Relaxed structures from a DFT study of the reaction O-H* + O-Ti(NMe2)3* → (O)2Ti(NMe2)2* + HNMe2 (later ligand exchange; following O-H* + Ti(NMe2)4 → O-Ti(NMe2)3* + HNMe2; the grafted Ti is bonded to one O of the surface) on hydroxylated anatase TiO2(001), with 4.7 terminal OH per nm²

They can include metastable forms and reference structures, such as a clean host or a free molecule. Learned potentials proposed many of the starting structures, and made any amorphous part.

A slab (C4H22N2O78Ti37), relaxed in r2SCAN+rVV10 with the first 63 atoms held:
143
Lattice="11.3252 0 0 0 11.3252 0 0 0 30" pbc="T T F"
H 8.209 0.358 6
H 1.219 0.565 6.51
H 5.074 3.08 6.616
O 7.602 0.597 6.709
H 11.316 2.146 6.725
O 0.296 0.587 6.818
O 3.492 0.589 6.821
H 3.692 1.567 6.768
H 7.426 2.144 6.76
O 11.254 3.138 6.788
O 4.137 3.077 6.883
O 7.269 3.125 6.881
O 0.017 5.879 7.621
O 3.733 5.895 7.627
O 7.56 5.909 7.598
O 11.28 9.149 7.622
O 3.805 9.166 7.598
O 7.571 9.197 7.658
Ti 11.31 4.165 8.206
Ti 3.755 10.856 8.22
Ti 7.536 10.867 8.233
Ti 3.772 4.221 8.28
Ti 7.527 4.213 8.252
Ti 11.322 10.812 8.269
Ti -0.001 7.499 8.414
Ti 3.772 7.538 8.405
Ti 7.549 7.511 8.417
O 9.453 11.131 8.65
O 5.666 11.151 8.643
O 1.91 3.917 8.657
O 9.411 4.004 8.693
O 5.644 4.198 8.778
O 5.663 7.532 8.775
O 9.434 7.519 8.785
O 1.884 7.566 8.78
O 1.871 10.9 8.752
O 3.765 3.738 10.233
O 7.541 3.722 10.218
O 11.323 3.737 10.187
O 7.551 11.246 10.197
O 11.315 11.25 10.237
O 3.781 11.277 10.204
O 3.774 7.502 10.328
O 7.546 7.479 10.333
O 11.324 7.494 10.337
Ti 1.874 3.714 10.639
Ti 9.431 3.734 10.633
Ti 5.655 11.305 10.639
Ti 9.438 11.298 10.65
Ti 5.659 3.75 10.664
Ti 1.887 7.501 10.727
Ti 5.658 7.518 10.728
Ti 9.437 7.51 10.728
Ti 1.89 11.271 10.658
O 1.876 1.839 11.058
O 5.665 1.846 11.06
O 9.434 1.844 11.06
O 1.883 5.615 11.093
O 5.657 5.632 11.125
O 9.435 5.617 11.103
O 1.894 9.389 11.119
O 5.66 9.404 11.093
O 9.427 9.398 11.096
O 1.88 11.291 12.648
O 5.627 11.292 12.614
O 9.458 11.291 12.623
O 1.89 3.733 12.677
O 5.671 3.734 12.689
O 9.403 3.733 12.682
O 1.872 7.509 12.676
O 5.657 7.517 12.698
O 9.446 7.507 12.691
Ti 1.87 9.412 13.042
Ti 5.643 9.419 13.023
Ti 9.456 9.412 13.026
Ti 1.867 1.848 13.119
Ti 5.641 1.84 13.087
Ti 9.454 1.847 13.097
Ti 1.876 5.603 13.101
Ti 5.665 5.593 13.114
Ti 9.44 5.587 13.119
O -0.001 9.444 13.446
O 3.761 9.431 13.43
O 7.548 9.453 13.395
O 7.537 1.811 13.492
O 3.768 1.867 13.542
O 11.314 1.892 13.535
O 3.792 5.649 13.544
O 11.314 5.618 13.552
O 7.538 5.674 13.57
O 1.887 1.536 15.045
O 5.665 1.479 15.005
O 9.401 1.5 15.019
O 1.899 5.961 15.015
O 1.883 9.344 15.002
O 5.659 9.392 14.963
O 9.429 9.356 14.972
O 9.43 5.758 15.108
O 5.656 5.679 15.162
Ti 3.765 9.388 15.347
Ti 7.547 9.37 15.294
Ti 7.536 1.297 15.423
Ti 11.319 9.394 15.39
Ti 3.767 1.371 15.513
Ti 7.556 6.032 15.542
Ti 0.011 6.058 15.537
Ti 3.781 6.054 15.499
Ti 11.312 1.393 15.561
O 3.835 7.724 16.123
O 7.518 7.714 16.073
O 7.553 10.972 16.133
O 11.286 7.735 16.182
O 3.773 10.997 16.164
O 11.3 10.977 16.222
O 11.235 2.502 16.844
O 7.467 2.328 16.916
O 3.862 2.433 16.919
H 0.173 3.959 16.872
O 0.244 4.98 16.939
H 3.738 3.424 16.969
O 3.412 4.964 16.963
H 2.459 4.96 17.166
O 7.651 5.194 17.187
H 10.129 3.026 18.069
Ti 7.616 3.661 18.052
H 9.075 1.133 18.936
N 9.499 3.194 18.886
H 10.151 5.18 19.109
H 6.234 1.509 19.339
H 4.667 2.31 19.423
N 6.326 3.61 19.409
H 4.583 4.785 19.543
C 9.453 1.906 19.607
H 6.102 5.692 19.576
C 10.071 4.275 19.709
C 5.7 2.352 19.783
H 10.456 1.622 19.934
C 5.616 4.773 19.91
H 11.072 4 20.054
H 8.797 1.992 20.474
H 9.43 4.451 20.575
H 5.703 2.23 20.874
H 5.595 4.77 21.007

A slab (C4H22N2O78Ti37), relaxed in r2SCAN+rVV10 with the first 63 atoms held:
143
Lattice="11.3252 0 0 0 11.3252 0 0 0 30" pbc="T T F"
H 8.209 0.358 6
H 1.219 0.565 6.51
H 5.074 3.08 6.616
O 7.602 0.597 6.709
H 11.316 2.146 6.725
O 0.296 0.587 6.818
O 3.492 0.589 6.821
H 3.692 1.567 6.768
H 7.426 2.144 6.76
O 11.254 3.138 6.788
O 4.137 3.077 6.883
O 7.269 3.125 6.881
O 0.017 5.879 7.621
O 3.733 5.895 7.627
O 7.56 5.909 7.598
O 11.28 9.149 7.622
O 3.805 9.166 7.598
O 7.571 9.197 7.658
Ti 11.31 4.165 8.206
Ti 3.755 10.856 8.22
Ti 7.536 10.867 8.233
Ti 3.772 4.221 8.28
Ti 7.527 4.213 8.252
Ti 11.322 10.812 8.269
Ti -0.001 7.499 8.414
Ti 3.772 7.538 8.405
Ti 7.549 7.511 8.417
O 9.453 11.131 8.65
O 5.666 11.151 8.643
O 1.91 3.917 8.657
O 9.411 4.004 8.693
O 5.644 4.198 8.778
O 5.663 7.532 8.775
O 9.434 7.519 8.785
O 1.884 7.566 8.78
O 1.871 10.9 8.752
O 3.765 3.738 10.233
O 7.541 3.722 10.218
O 11.323 3.737 10.187
O 7.551 11.246 10.197
O 11.315 11.25 10.237
O 3.781 11.277 10.204
O 3.774 7.502 10.328
O 7.546 7.479 10.333
O 11.324 7.494 10.337
Ti 1.874 3.714 10.639
Ti 9.431 3.734 10.633
Ti 5.655 11.305 10.639
Ti 9.438 11.298 10.65
Ti 5.659 3.75 10.664
Ti 1.887 7.501 10.727
Ti 5.658 7.518 10.728
Ti 9.437 7.51 10.728
Ti 1.89 11.271 10.658
O 1.876 1.839 11.058
O 5.665 1.846 11.06
O 9.434 1.844 11.06
O 1.883 5.615 11.093
O 5.657 5.632 11.125
O 9.435 5.617 11.103
O 1.894 9.389 11.119
O 5.66 9.404 11.093
O 9.427 9.398 11.096
O 5.638 11.29 12.613
O 9.455 11.297 12.632
O 1.888 3.724 12.673
O 5.664 3.726 12.693
O 9.418 3.725 12.683
O 1.881 7.503 12.686
O 5.65 7.519 12.696
O 9.457 7.514 12.684
O 1.87 11.292 12.653
Ti 1.87 9.409 13.041
Ti 5.646 9.414 13.021
Ti 9.459 9.413 13.025
Ti 5.644 1.841 13.074
Ti 1.851 1.856 13.102
Ti 9.451 1.855 13.103
Ti 1.89 5.603 13.124
Ti 5.659 5.599 13.125
Ti 9.453 5.597 13.111
O 0 9.422 13.442
O 3.763 9.405 13.425
O 7.549 9.426 13.395
O 3.757 1.813 13.511
O 7.536 1.794 13.501
O 7.551 5.657 13.535
O 11.314 1.86 13.551
O 0.002 5.607 13.554
O 3.788 5.616 13.572
O 5.647 1.523 15.005
O 1.884 9.39 14.998
O 5.66 9.442 14.965
O 9.43 9.409 14.972
O 1.902 1.644 15.086
O 9.385 1.624 15.068
O 5.694 5.78 15.109
O 1.894 5.906 15.055
O 9.428 5.872 15.056
Ti 3.767 9.385 15.34
Ti 7.549 9.407 15.292
Ti 7.527 1.355 15.445
Ti 11.321 9.419 15.388
Ti 3.744 1.371 15.463
Ti 0.008 6.084 15.541
Ti 7.563 6.095 15.495
Ti 11.307 1.432 15.597
Ti 3.777 6.055 15.555
O 3.824 7.763 16.145
O 7.522 7.772 16.084
O 3.762 11.036 16.127
O 7.561 11.032 16.121
O 11.299 7.779 16.181
O 11.304 11.017 16.217
O 4.023 2.485 16.923
O 11.256 2.494 16.918
H 0.086 3.998 16.904
O 0.01 5.011 16.937
O 7.283 2.346 16.984
H 3.715 4.058 17.03
O 3.726 5.052 17.011
O 7.719 5.196 17.1
H 4.963 2.48 17.159
Ti 7.643 3.717 18.038
H 10.145 2.987 18.104
N 9.49 3.172 18.901
H 9.001 1.125 18.954
H 10.186 5.142 19.135
N 6.371 3.844 19.411
H 6.327 5.944 19.406
H 6.105 1.76 19.545
H 4.739 5.175 19.501
C 9.384 1.892 19.627
H 4.613 2.706 19.664
C 10.067 4.243 19.737
C 5.78 5.104 19.835
C 5.675 2.684 19.938
H 10.369 1.581 19.985
H 11.053 3.944 20.105
H 8.711 2.003 20.478
H 9.409 4.435 20.586
H 5.807 5.19 20.929
H 5.743 2.654 21.033

A slab (C4H22N2O78Ti37), relaxed in r2SCAN+rVV10 with the first 63 atoms held:
143
Lattice="11.3252 0 0 0 11.3252 0 0 0 30" pbc="T T F"
H 8.209 0.358 6
H 1.219 0.565 6.51
H 5.074 3.08 6.616
O 7.602 0.597 6.709
H 11.316 2.146 6.725
O 0.296 0.587 6.818
O 3.492 0.589 6.821
H 3.692 1.567 6.768
H 7.426 2.144 6.76
O 11.254 3.138 6.788
O 4.137 3.077 6.883
O 7.269 3.125 6.881
O 0.017 5.879 7.621
O 3.733 5.895 7.627
O 7.56 5.909 7.598
O 11.28 9.149 7.622
O 3.805 9.166 7.598
O 7.571 9.197 7.658
Ti 11.31 4.165 8.206
Ti 3.755 10.856 8.22
Ti 7.536 10.867 8.233
Ti 3.772 4.221 8.28
Ti 7.527 4.213 8.252
Ti 11.322 10.812 8.269
Ti -0.001 7.499 8.414
Ti 3.772 7.538 8.405
Ti 7.549 7.511 8.417
O 9.453 11.131 8.65
O 5.666 11.151 8.643
O 1.91 3.917 8.657
O 9.411 4.004 8.693
O 5.644 4.198 8.778
O 5.663 7.532 8.775
O 9.434 7.519 8.785
O 1.884 7.566 8.78
O 1.871 10.9 8.752
O 3.765 3.738 10.233
O 7.541 3.722 10.218
O 11.323 3.737 10.187
O 7.551 11.246 10.197
O 11.315 11.25 10.237
O 3.781 11.277 10.204
O 3.774 7.502 10.328
O 7.546 7.479 10.333
O 11.324 7.494 10.337
Ti 1.874 3.714 10.639
Ti 9.431 3.734 10.633
Ti 5.655 11.305 10.639
Ti 9.438 11.298 10.65
Ti 5.659 3.75 10.664
Ti 1.887 7.501 10.727
Ti 5.658 7.518 10.728
Ti 9.437 7.51 10.728
Ti 1.89 11.271 10.658
O 1.876 1.839 11.058
O 5.665 1.846 11.06
O 9.434 1.844 11.06
O 1.883 5.615 11.093
O 5.657 5.632 11.125
O 9.435 5.617 11.103
O 1.894 9.389 11.119
O 5.66 9.404 11.093
O 9.427 9.398 11.096
O 1.866 11.28 12.629
O 5.633 11.3 12.631
O 9.45 11.299 12.635
O 1.892 3.719 12.677
O 5.671 3.73 12.69
O 9.404 3.725 12.683
O 1.885 7.5 12.691
O 5.648 7.522 12.69
O 9.462 7.514 12.683
Ti 1.871 9.398 13.042
Ti 5.643 9.423 13.021
Ti 9.458 9.414 13.025
Ti 1.844 1.831 13.088
Ti 5.634 1.862 13.088
Ti 9.442 1.858 13.108
Ti 1.9 5.588 13.126
Ti 5.668 5.613 13.121
Ti 9.454 5.598 13.11
O 0.001 9.421 13.445
O 3.76 9.41 13.429
O 7.548 9.419 13.388
O 3.759 1.821 13.516
O 7.52 1.78 13.526
O 11.3 1.875 13.533
O 7.559 5.657 13.531
O 0.01 5.604 13.554
O 3.795 5.613 13.571
O 1.878 1.431 14.994
O 1.885 9.416 15.005
O 5.659 9.416 14.96
O 9.428 9.414 14.97
O 9.395 1.645 15.08
O 5.621 1.7 15.087
O 5.704 5.835 15.09
O 1.906 5.868 15.068
O 9.435 5.883 15.053
Ti 3.767 9.393 15.345
Ti 7.547 9.411 15.286
Ti 11.319 9.412 15.391
Ti 3.744 1.379 15.47
Ti 7.525 1.386 15.469
Ti 0.016 6.075 15.532
Ti 7.571 6.11 15.497
Ti 11.317 1.396 15.569
Ti 3.795 6.059 15.554
O 3.807 7.767 16.147
O 7.542 7.786 16.097
O 3.815 11.043 16.136
O 7.523 11.048 16.091
O 11.31 7.768 16.175
O 11.27 10.999 16.237
O 0.162 2.477 16.878
O 3.388 2.502 16.906
H 0.157 3.987 16.864
O 0.001 4.989 16.927
O 7.456 2.321 17.045
H 3.737 4.053 17.015
O 3.842 5.043 17.003
H 2.433 2.526 17.101
O 7.701 5.201 17.086
H 10.235 3.117 18.103
Ti 7.692 3.733 18.058
H 9.193 1.202 18.938
N 9.586 3.269 18.896
H 10.198 5.265 19.138
N 6.434 3.813 19.444
H 6.113 1.735 19.47
H 4.64 2.71 19.514
H 4.833 5.18 19.518
H 6.44 5.913 19.52
C 9.533 1.982 19.619
C 10.121 4.359 19.736
C 5.675 2.651 19.871
C 5.857 5.069 19.892
H 10.527 1.717 19.99
H 11.118 4.102 20.103
H 8.843 2.063 20.459
H 9.454 4.516 20.585
H 5.66 2.579 20.966
H 5.84 5.115 20.988

A slab (C4H22N2O78Ti37), relaxed in r2SCAN+rVV10 with the first 63 atoms held:
143
Lattice="11.3252 0 0 0 11.3252 0 0 0 30" pbc="T T F"
H 8.209 0.358 6
H 1.219 0.565 6.51
H 5.074 3.08 6.616
O 7.602 0.597 6.709
H 11.316 2.146 6.725
O 0.296 0.587 6.818
O 3.492 0.589 6.821
H 3.692 1.567 6.768
H 7.426 2.144 6.76
O 11.254 3.138 6.788
O 4.137 3.077 6.883
O 7.269 3.125 6.881
O 0.017 5.879 7.621
O 3.733 5.895 7.627
O 7.56 5.909 7.598
O 11.28 9.149 7.622
O 3.805 9.166 7.598
O 7.571 9.197 7.658
Ti 11.31 4.165 8.206
Ti 3.755 10.856 8.22
Ti 7.536 10.867 8.233
Ti 3.772 4.221 8.28
Ti 7.527 4.213 8.252
Ti 11.322 10.812 8.269
Ti -0.001 7.499 8.414
Ti 3.772 7.538 8.405
Ti 7.549 7.511 8.417
O 9.453 11.131 8.65
O 5.666 11.151 8.643
O 1.91 3.917 8.657
O 9.411 4.004 8.693
O 5.644 4.198 8.778
O 5.663 7.532 8.775
O 9.434 7.519 8.785
O 1.884 7.566 8.78
O 1.871 10.9 8.752
O 3.765 3.738 10.233
O 7.541 3.722 10.218
O 11.323 3.737 10.187
O 7.551 11.246 10.197
O 11.315 11.25 10.237
O 3.781 11.277 10.204
O 3.774 7.502 10.328
O 7.546 7.479 10.333
O 11.324 7.494 10.337
Ti 1.874 3.714 10.639
Ti 9.431 3.734 10.633
Ti 5.655 11.305 10.639
Ti 9.438 11.298 10.65
Ti 5.659 3.75 10.664
Ti 1.887 7.501 10.727
Ti 5.658 7.518 10.728
Ti 9.437 7.51 10.728
Ti 1.89 11.271 10.658
O 1.876 1.839 11.058
O 5.665 1.846 11.06
O 9.434 1.844 11.06
O 1.883 5.615 11.093
O 5.657 5.632 11.125
O 9.435 5.617 11.103
O 1.894 9.389 11.119
O 5.66 9.404 11.093
O 9.427 9.398 11.096
O 5.656 11.299 12.639
O 9.444 11.278 12.619
O 1.857 3.717 12.663
O 5.663 3.729 12.692
O 9.452 3.714 12.685
O 1.843 7.501 12.694
O 5.675 7.534 12.66
O 9.412 7.499 12.696
O 1.909 11.298 12.655
Ti 1.878 9.418 13.037
Ti 5.647 9.429 13.03
Ti 9.424 9.401 13.027
Ti 9.456 1.834 13.083
Ti 1.918 1.868 13.11
Ti 5.687 1.871 13.111
Ti 1.866 5.606 13.112
Ti 5.604 5.636 13.092
Ti 9.424 5.579 13.125
O 3.766 9.359 13.412
O 7.54 9.394 13.433
O 11.308 9.393 13.418
O 0.041 1.779 13.534
O 7.581 1.785 13.506
O 3.736 5.621 13.46
O 7.521 5.596 13.55
O 3.791 1.815 13.563
O 11.286 5.629 13.572
O 9.47 1.519 15.002
O 5.604 6.104 14.969
O 5.654 9.399 14.994
O 9.427 9.416 14.986
O 1.864 9.513 14.973
O 5.74 1.75 15.067
O 9.378 5.733 15.12
O 1.876 5.76 15.082
O 1.896 1.837 15.162
Ti 7.536 9.336 15.342
Ti 3.755 9.388 15.321
Ti 11.315 9.402 15.33
Ti 7.603 1.342 15.494
Ti 0.037 1.411 15.497
Ti 3.749 5.841 15.515
Ti 7.475 5.984 15.468
Ti 11.293 6.03 15.547
Ti 3.816 1.627 15.556
O 4.039 3.984 15.828
O 3.636 7.746 15.952
O 3.786 11.231 15.956
O 7.569 7.679 16.122
O 0.007 7.753 16.097
O 7.525 10.995 16.125
O 0.018 11.067 16.119
O 6.938 4.722 16.707
O 7.827 2.317 17.009
O 11.004 2.485 16.968
H 7.785 3.298 16.961
O 11.322 5.047 17.015
H 11.25 4.053 17.058
H 10.083 2.386 17.265
Ti 5.305 4.013 17.306
O 4.366 2.174 17.378
N 4.268 5.735 17.6
H 2.482 4.603 17.818
H 5.87 7.096 17.755
H 4.742 1.482 17.933
H 2.323 6.322 18.199
C 2.991 5.455 18.273
C 4.968 6.811 18.294
H 4.32 7.689 18.367
H 7.543 4.675 19.055
N 5.675 3.701 19.166
H 3.161 5.242 19.334
H 5.24 6.489 19.306
H 3.871 2.774 19.719
C 6.927 4.13 19.768
C 4.839 3.041 20.143
H 7.499 3.262 20.125
H 5.32 2.125 20.521
H 6.744 4.782 20.634
H 4.663 3.687 21.015

A slab (C4H22N2O78Ti37), relaxed in r2SCAN+rVV10 with the first 63 atoms held:
143
Lattice="11.3252 0 0 0 11.3252 0 0 0 30" pbc="T T F"
H 8.209 0.358 6
H 1.219 0.565 6.51
H 5.074 3.08 6.616
O 7.602 0.597 6.709
H 11.316 2.146 6.725
O 0.296 0.587 6.818
O 3.492 0.589 6.821
H 3.692 1.567 6.768
H 7.426 2.144 6.76
O 11.254 3.138 6.788
O 4.137 3.077 6.883
O 7.269 3.125 6.881
O 0.017 5.879 7.621
O 3.733 5.895 7.627
O 7.56 5.909 7.598
O 11.28 9.149 7.622
O 3.805 9.166 7.598
O 7.571 9.197 7.658
Ti 11.31 4.165 8.206
Ti 3.755 10.856 8.22
Ti 7.536 10.867 8.233
Ti 3.772 4.221 8.28
Ti 7.527 4.213 8.252
Ti 11.322 10.812 8.269
Ti -0.001 7.499 8.414
Ti 3.772 7.538 8.405
Ti 7.549 7.511 8.417
O 9.453 11.131 8.65
O 5.666 11.151 8.643
O 1.91 3.917 8.657
O 9.411 4.004 8.693
O 5.644 4.198 8.778
O 5.663 7.532 8.775
O 9.434 7.519 8.785
O 1.884 7.566 8.78
O 1.871 10.9 8.752
O 3.765 3.738 10.233
O 7.541 3.722 10.218
O 11.323 3.737 10.187
O 7.551 11.246 10.197
O 11.315 11.25 10.237
O 3.781 11.277 10.204
O 3.774 7.502 10.328
O 7.546 7.479 10.333
O 11.324 7.494 10.337
Ti 1.874 3.714 10.639
Ti 9.431 3.734 10.633
Ti 5.655 11.305 10.639
Ti 9.438 11.298 10.65
Ti 5.659 3.75 10.664
Ti 1.887 7.501 10.727
Ti 5.658 7.518 10.728
Ti 9.437 7.51 10.728
Ti 1.89 11.271 10.658
O 1.876 1.839 11.058
O 5.665 1.846 11.06
O 9.434 1.844 11.06
O 1.883 5.615 11.093
O 5.657 5.632 11.125
O 9.435 5.617 11.103
O 1.894 9.389 11.119
O 5.66 9.404 11.093
O 9.427 9.398 11.096
O 1.882 11.29 12.648
O 5.658 11.306 12.635
O 9.43 11.281 12.601
O 1.879 3.722 12.67
O 5.65 3.733 12.694
O 9.442 3.722 12.683
O 1.893 7.499 12.696
O 5.661 7.533 12.678
O 9.428 7.506 12.697
Ti 1.882 9.406 13.039
Ti 5.659 9.428 13.028
Ti 9.435 9.402 13.028
Ti 9.434 1.831 13.067
Ti 1.874 1.851 13.095
Ti 5.653 1.865 13.11
Ti 1.887 5.593 13.124
Ti 5.658 5.623 13.115
Ti 9.444 5.578 13.126
O 3.773 9.434 13.426
O 7.546 9.44 13.428
O 11.32 9.406 13.426
O 7.543 1.848 13.524
O 11.316 1.832 13.499
O 3.773 5.61 13.55
O 3.762 1.828 13.553
O 0.001 5.625 13.577
O 7.553 5.613 13.55
O 9.44 1.366 14.95
O 5.662 6.017 15.024
O 1.883 9.42 14.983
O 5.659 9.406 14.984
O 9.435 9.456 14.98
O 1.84 1.64 15.06
O 5.673 1.679 15.079
O 1.91 5.807 15.097
O 9.424 5.772 15.111
Ti 3.771 9.443 15.341
Ti 7.548 9.437 15.345
Ti 11.32 9.395 15.35
Ti 7.565 1.413 15.479
Ti 11.303 1.363 15.468
Ti 3.756 1.453 15.52
Ti 3.77 6.101 15.528
Ti 7.562 6.089 15.513
Ti 0.007 6.042 15.57
O 3.737 7.791 16.124
O 7.599 7.779 16.113
O 11.312 7.759 16.132
O 3.774 11.077 16.138
O 0.028 11.03 16.158
O 7.504 11.061 16.164
O 10.915 2.52 16.837
O 7.913 2.559 16.813
O 3.676 2.532 16.912
H 7.692 3.522 16.915
H 9.957 2.556 17.031
H 3.691 3.517 17.002
O 0.051 5.061 17.032
O 4.099 5.114 17.018
O 7.225 5.075 16.988
H 11.312 4.071 17.063
Ti 5.675 5.351 18.035
H 5.73 2.574 18.202
H 6.973 8.716 18.747
H 4.487 8.769 18.73
N 5.694 7.046 18.809
H 3.603 7.24 18.853
H 7.792 7.151 18.857
C 6.92 7.715 19.192
C 4.497 7.77 19.184
C 5.778 2.785 19.271
N 5.723 4.213 19.53
H 4.929 2.271 19.739
H 6.71 2.353 19.656
H 6.976 7.828 20.283
H 4.446 7.896 20.274
C 5.762 4.521 20.941
H 5.729 5.598 21.099
H 6.678 4.129 21.401
H 4.911 4.066 21.464
